Relaxed structures: amorphous Si89Sc11 oxynitride with 30% N

A learned potential made each cell by melting and quenching, and set its density. DFT then relaxed only the atoms.

A cell of the glass (N15O36Sc3Si27), relaxed in r2SCAN:
81
Lattice="10.1872 0 0 0 10.1872 0 0 0 10.1872" pbc="T T T"
O 3.679 6.224 0.153
O 8.662 3.518 0.318
Si 0.14 7.394 0.397
O 5.732 7.634 0.445
O 1.04 8.78 0.394
O 3.404 9.7 0.548
Si 5.859 2.325 0.696
N 1.052 5.918 0.714
Sc 7.033 8.988 0.722
Si 7.651 4.681 0.785
O 1.84 2.068 1.041
O 6.198 3.955 0.97
O 7.133 1.464 1.297
Si 4.614 6.854 1.298
O 4.603 2.138 1.634
N 9.11 7.855 1.679
O 9.698 1.336 1.793
O 2.685 4.509 2.106
Si 3.901 9.541 2.072
O 5.539 9.831 2.22
Si 0.789 2.258 2.257
Si 1.277 5.198 2.292
O 3.81 7.921 2.31
N 8.067 5.223 2.367
Si 8.243 1.386 2.475
O 5.04 5.868 2.517
Sc 4.435 3.924 2.572
N 0.254 3.847 2.671
Si 8.086 6.849 2.742
O 6.699 7.752 2.828
N 8.072 9.996 3.199
Si 9.382 8.772 3.326
O 3.139 10.167 3.335
Si 8.941 4.13 3.438
O 8.142 2.691 3.454
O 1.11 6.302 3.487
Si 6.501 9.281 3.5
O 1.209 1.561 3.665
N 0.738 8.987 3.969
Si 1.784 0.164 4.227
N 8.75 7.386 4.223
Sc 4.642 7.162 4.402
O 4.26 3.856 4.48
Si 1.309 7.417 4.68
O 9.033 4.88 4.873
N 5.697 9.079 4.905
O 5.223 1.528 5.071
O 2.842 7.6 5.051
Si 5.031 3.053 5.606
Si 9.014 6.37 5.624
O 1.941 0.326 5.84
O 5.396 6.23 5.867
Si 5.426 0.174 5.974
O 6.436 3.835 5.993
N 0.4 6.983 6.151
Si 6.316 5.296 6.764
O 6.643 0.638 6.949
O 4.195 2.929 7.012
N 7.855 6.194 6.956
O 4.186 10.033 6.967
Si 2.608 10.126 7.28
Si 1.044 7.257 7.783
N 2.006 8.69 8.075
O 9.291 4.54 8.232
O 5.57 4.835 8.193
O 1.958 6 8.325
Si 6.923 1.168 8.442
O 8.323 2.019 8.368
Si 4.64 3.481 8.476
Si 8.654 6.011 8.489
N 2.332 0.834 8.791
N 9.823 7.218 8.892
Si 9.255 3.146 9.025
O 0.591 2.738 9.111
N 5.686 2.205 9.182
N 3.12 3.74 9.39
O 7.124 10.043 9.357
Si 2.067 2.338 9.613
Si 2.171 9.503 9.643
Si 2.42 5.389 9.767
O 7.738 5.875 9.867

A cell of the glass (N15O34Sc3Si26), relaxed in r2SCAN:
78
Lattice="10.0588 0 0 0 10.0588 0 0 0 10.0588" pbc="T T T"
N 4.934 0.121 0.019
N 3.973 5.451 0.028
Si 7.495 7.187 0.249
O 7.485 1.22 0.38
N 6.423 3.721 0.432
N 3.718 2.549 0.828
Si 4.701 4.002 0.824
N 8.766 6.649 1.194
O 6.142 6.905 1.179
Si 7.558 2.526 1.322
Si 0.352 6.396 1.298
Si 4.577 6.44 1.375
O 8.896 3.426 1.465
Si 4.387 9.522 1.555
N 2.73 0.074 1.674
O 1.184 2.297 1.739
N 3.727 7.858 1.806
O 0.838 4.951 1.897
Si 2.698 1.787 2.039
Si 0.252 3.493 2.236
O 4.817 5 2.223
Si 2.313 8.657 2.526
N 1.044 7.48 2.553
O 7.691 1.887 2.9
N 5.19 9.874 2.993
Sc 7.201 5.793 3.175
O 3.26 2.094 3.492
O 7.854 9.417 3.514
O 6.326 7.354 3.778
Si 6.313 8.957 3.833
Si 8.404 0.822 3.943
O 0.165 3.406 3.86
O 10.053 0.673 4.058
O 9.375 5.825 4.139
Si 0.614 6.904 4.137
O 2.245 9.258 4.132
O 6.639 4.496 4.541
Sc 4.193 0.881 4.697
Si 0.236 4.607 4.932
N 1.624 5.708 4.985
O 0.042 8.141 5.036
Si 1.096 0.017 5.064
O 5.969 9.477 5.405
O 8.006 0.984 5.529
O 2.178 1.167 5.794
O 5.242 2.029 5.886
O 4.282 4.817 5.893
Si 5.962 4.76 5.989
Si 2.951 5.71 6.121
O 3.485 7.24 6.216
O 6.531 6.255 6.304
O 9.913 4.147 6.385
Si 7.163 9.991 6.466
Si 9.702 8.284 6.688
N 0.736 9.629 6.772
N 8.009 8.535 6.92
O 3.579 9.652 7.081
Si 2.154 0.394 7.297
Si 5.782 2.244 7.377
N 6.427 3.854 7.447
O 10.033 6.94 7.446
Si 6.91 7.257 7.484
Si 3.981 8.142 7.46
O 2.359 5.344 7.714
O 5.538 8.094 7.801
N 6.649 0.777 7.875
Sc 0.047 5.103 8.073
O 4.56 2.325 8.44
O 2.389 1.041 8.777
O 3.137 7.651 8.76
Si 7.185 4.468 8.927
N 7.247 6.263 8.854
O 8.738 4.06 8.966
Si 2.718 6.135 9.16
Si 6.612 0.164 9.529
Si 3.846 1.423 9.553
O 7.332 8.774 9.831
O 1.228 6.26 9.888

A cell of the glass (N15O34Sc3Si26), relaxed in r2SCAN:
78
Lattice="10.0588 0 0 0 10.0588 0 0 0 10.0588" pbc="T T T"
N 0.495 4.492 0.318
Si 4.763 0.847 0.458
Si 2.104 3.853 0.485
Si 9.896 0.272 0.613
O 9.412 1.812 0.592
O 8.728 6.278 0.557
N 6.25 0.03 0.896
O 4.741 2.414 0.94
Si 2.032 9.345 0.905
O 3.451 0.059 1.075
Si 3.511 6.585 1.099
O 2.323 7.713 1.08
O 6.025 4.843 1.249
N 3.311 4.854 1.206
Si 0.025 3.093 1.379
Sc 7.09 6.442 1.504
O 1.613 2.746 1.6
Si 4.771 3.917 1.621
O 0.792 9.874 1.909
O 4.564 7.188 2.234
Si 6.692 9.859 2.559
O 7.744 8.542 2.702
O 9.255 3.123 2.755
O 7.497 1.096 3.129
O 4.759 3.736 3.21
O 7.955 6.259 3.621
Si 4.402 7.997 3.697
N 5.391 9.468 3.686
Si 8.416 2.247 3.891
Si 8.51 7.791 3.99
O 0.062 7.881 3.979
O 2.812 8.098 4.032
N 7.293 3.539 4.403
Si 5.556 3.404 4.565
Si 8.032 5.064 4.829
O 5.081 6.975 4.754
O 5.151 1.894 4.898
Si 1.409 8.112 4.926
N 9.418 1.585 5.119
Si 5.556 0.374 5.154
N 9.593 4.84 5.319
O 7.938 8.225 5.43
O 1.378 9.683 5.415
O 4.889 4.467 5.635
O 7.029 0.418 5.844
Si 5.454 5.963 5.95
Si 0.268 0.561 6.134
N 7.108 5.72 6.138
N 1.425 6.955 6.194
O 4.601 9.8 6.273
Si 0.5 5.52 6.529
Sc 9.518 3.127 6.571
Si 7.828 9.325 6.665
O 3.258 1.786 7.111
N 1.468 4.226 7.082
N 9.454 9.516 7.211
O 0.824 1.683 7.277
O 4.82 6.689 7.323
O 7.796 3.352 7.454
Si 3.835 0.337 7.576
Si 2.09 2.796 7.649
Si 7.646 4.941 7.598
Sc 2.643 7.238 7.846
N 9.252 5.556 7.911
O 2.929 9.088 7.905
O 6.943 9.117 8.012
O 6.432 5.244 8.655
Si 10.015 8.867 8.763
O 4.728 0.668 8.903
Si 5.522 6.562 8.886
O 0.635 7.283 9.004
O 2.546 3.029 9.21
Si 9.786 5.837 9.517
O 3.978 6.593 9.55
N 1.107 9.834 9.58
Si 7.052 9.056 9.685
N 6.335 7.562 9.928
N 8.749 9.254 9.936

A cell of the glass (N15O36Sc3Si27), relaxed in r2SCAN:
81
Lattice="10.1872 0 0 0 10.1872 0 0 0 10.1872" pbc="T T T"
N 2.517 5.939 0.302
O 7.666 3.278 0.519
O 9.344 1.33 0.841
O 7.754 9.025 0.785
Si 6.102 3.687 0.978
O 5.629 5.248 1.029
Sc 9.597 9.141 0.967
O 5.161 0.273 1.143
O 2.298 0.531 1.124
Si 6.386 9.457 1.543
O 5.577 8.028 1.623
O 7.679 6.413 1.738
Si 2.438 5.543 1.891
Si 6.05 6.506 1.935
Si 9.687 1.527 2.486
N 5.855 3.025 2.56
O 3.479 4.443 2.555
O 0.931 5.132 2.587
O 6.992 0.289 2.683
Si 2.332 0.89 2.752
O 1.016 1.923 2.819
O 9.676 10.118 2.839
O 2.443 6.911 2.934
O 9.902 7.477 2.853
Si 8.418 6.816 3.099
Si 6.868 1.789 3.232
O 3.56 1.863 3.151
N 8.484 2.474 3.275
Si 4.29 3.293 3.344
O 5.603 6.349 3.546
Si 0.967 6.506 3.488
O 7.458 7.982 3.714
O 8.527 5.425 3.919
N 2.265 9.783 3.871
Si 8.655 3.838 4.319
Si 6.035 7.644 4.474
O 4.943 8.834 4.516
Sc 0.21 9.535 4.706
O 6.362 1.564 4.75
O 10.154 3.73 4.914
Si 3.399 9.213 5.01
N 4.572 3.584 5.078
N 0.62 6.553 5.167
O 7.397 3.839 5.437
O 8.879 8.822 5.634
Si 6.036 2.845 5.671
O 2.977 7.793 5.746
Si 0.489 4.901 5.912
O 6.612 7.359 6.012
O 3.396 0.061 6.293
Si 3.347 3.832 6.335
N 2.18 5.053 6.277
N 0.566 0.516 6.356
O 2.485 2.483 6.423
Si 1.906 6.781 6.367
Si 7.774 8.435 6.7
Si 2.156 0.971 6.856
O 9.606 4.897 7.099
O 7.074 9.855 7.125
Sc 7.782 5.536 7.164
N 6.107 2.318 7.294
O 4.186 4.128 7.68
Si 7.221 1.096 7.865
N 1.274 7.216 7.927
N 8.415 7.387 7.861
Si 0.034 0.649 7.984
N 8.86 1.686 8.318
Si 5.496 3.554 8.408
O 6.602 4.716 8.447
Si 9.911 7.788 8.477
N 1.653 0.893 8.562
O 9.782 9.437 8.802
O 4.063 0.535 9.139
N 6.851 0.977 9.524
Si 2.602 0.102 9.747
Si 1.84 7.162 9.658
O 2.476 8.672 9.829
Si 8.229 1.926 9.946
Si 5.236 1.198 10.009
N 5.113 2.921 9.984
O 0.146 7.442 10.081

A cell of the glass (N16O36Sc4Si27), relaxed in r2SCAN:
83
Lattice="10.2587 0 0 0 10.2587 0 0 0 10.2587" pbc="T T T"
O 2.067 2.914 0.017
N 9.76 3.644 0.088
Si 1.129 4.219 0.215
O 4.322 6.215 0.264
O 7.187 4.579 0.507
O 9.252 6.199 0.464
Sc 5.477 3.762 0.705
Si 4.927 0.803 0.768
Si 2.054 1.536 0.879
Si 9.56 2.166 0.977
N 2.884 8.326 1.084
Si 4.108 7.202 1.54
N 3.534 1.449 1.742
N 1.047 5.034 1.749
O 0.697 1.777 1.755
O 3.752 4.141 1.888
Si 10.013 6.194 1.896
O 5.827 0.113 1.981
O 8.47 2.194 2.187
O 0.425 7.637 2.198
N 5.4 7.668 2.476
Si 1.957 8.018 2.479
Si 2.497 4.931 2.635
N 3.012 6.577 2.89
Si 3.782 2.691 3.064
O 8.964 6.001 3.125
Si 5.833 9.165 3.064
O 5.433 3.067 3.321
N 1.957 9.215 3.678
Si 8.614 2.425 3.801
N 2.444 3.631 3.763
O 10.172 2.365 4.225
O 3.838 1.505 4.32
N 7.863 3.863 4.334
N 6.915 9.185 4.323
O 4.534 9.505 4.26
Si 3.087 0.034 4.394
Sc 4.625 6.989 4.419
O 9.726 9.748 4.424
Si 8.945 5.19 4.531
O 7.822 1.26 4.652
Si 1.061 3.41 4.744
Si 6.138 3.848 4.651
O 0.264 4.821 4.751
O 5.528 5.318 4.783
Si 8.231 9.906 4.968
Si 0.914 9.424 5.056
Sc 5.745 0.877 5.325
N 1.995 0.342 5.702
O 3.419 7.636 5.827
O 5.792 2.854 5.919
O 8.545 5.962 5.884
O 1.479 2.996 6.227
O 0.668 8.294 6.171
O 8.218 9.844 6.592
Si 1.871 1.584 6.923
O 5.545 0.557 7.288
Si 3.631 7.649 7.398
Si 8.847 6.211 7.455
O 3.223 1.803 7.723
O 3.752 6.11 7.849
O 0.137 6.558 7.84
O 7.934 7.494 7.776
Si 0.751 8.069 7.794
O 5.052 8.332 7.76
O 0.595 1.241 7.873
Si 8.281 9.041 8.016
Sc 4.986 2.449 8.123
O 8.393 5.011 8.431
N 2.364 8.36 8.39
Si 5.534 9.688 8.495
N 9.9 9.118 8.61
O 7.09 9.584 8.969
Si 0.248 0.349 9.185
O 4.496 4.117 9.178
Si 3.568 5.419 9.269
O 1.973 5.253 9.527
N 4.435 9.874 9.808
Si 2.831 9.219 9.869
N 1.69 0.201 10.121
O 9.341 1.013 10.111
N 5.665 1.972 10.092
Si 8.567 4.849 10.052

A cell of the glass (N15O36Sc3Si27), relaxed in r2SCAN:
81
Lattice="10.1872 0 0 0 10.1872 0 0 0 10.1872" pbc="T T T"
O 4.632 0.439 0.126
O 8.836 4.794 0.236
Si 3.955 9.197 0.257
O 0.457 2.854 0.539
O 7.613 8.086 0.513
O 3.638 4.235 0.616
Si 9.159 8.645 0.611
N 8.941 0.263 0.716
Si 9.621 3.904 1.316
Si 0.822 6.356 1.312
N 0.062 7.798 1.443
N 2.631 6.372 1.556
O 3.544 8.933 1.83
Si 8.374 1.243 2.039
N 8.291 3.04 2.01
O 4.941 2.57 2.072
O 6.86 0.672 2.302
N 0.142 5.083 2.364
Sc 4.062 4.453 2.622
Si 3.114 7.608 2.629
Si 5.732 1.565 3.078
O 9.387 1.194 3.293
Si 7.425 3.764 3.323
O 6.039 4.837 3.514
O 4.34 6.895 3.508
O 2.851 3.593 3.79
O 2.145 7.907 3.871
O 6.703 2.495 4.003
O 4.803 0.73 4.099
Si 9.941 5.32 4.058
N 8.271 4.907 4.314
O 0.246 9.482 4.412
O 0.021 6.803 4.642
Si 10.1 0.825 4.682
Si 0.927 8.132 4.93
O 1.215 1.766 5.032
Si 1.882 3.29 5.048
O 0.607 4.277 4.951
Si 6.763 5.49 4.964
Si 4.549 7.278 5.103
N 6.267 7.114 5.309
O 4.182 8.794 5.524
Si 4.832 0.105 5.602
O 9.056 0.915 5.929
O 3.703 6.234 6.005
N 6.461 9.909 6.091
O 6.21 4.7 6.27
O 6.899 2.293 6.448
O 8.614 8.21 6.368
Si 6.948 8.282 6.399
N 2.815 3.654 6.492
O 1.354 8.481 6.466
Si 7.605 0.895 6.644
O 3.877 1.019 6.578
Si 2.914 5.314 7.091
O 1.382 5.849 7.221
Si 6.319 3.473 7.364
Si 3.546 2.418 7.475
Si 8.712 7.758 7.955
N 6.981 7.948 8.098
Sc 1.467 9.534 8.113
N 4.967 2.973 8.2
O 7.829 0.727 8.262
O 0.302 3.718 8.273
N 9.063 6.119 8.267
O 7.491 3.847 8.419
Si 0.414 5.349 8.42
O 3.507 5.585 8.618
O 0.207 1.128 8.693
N 2.563 2.099 8.865
N 9.584 8.869 8.975
Si 9.055 0.336 9.208
Si 0.97 2.538 9.176
Si 7.919 5.177 9.187
O 2.692 8.993 9.442
O 6.583 5.921 9.72
Si 6.468 7.555 9.666
N 1.176 5.64 9.925
Sc 4.338 2.359 10.126
O 4.991 7.968 10.098
Si 2.866 5.52 10.155
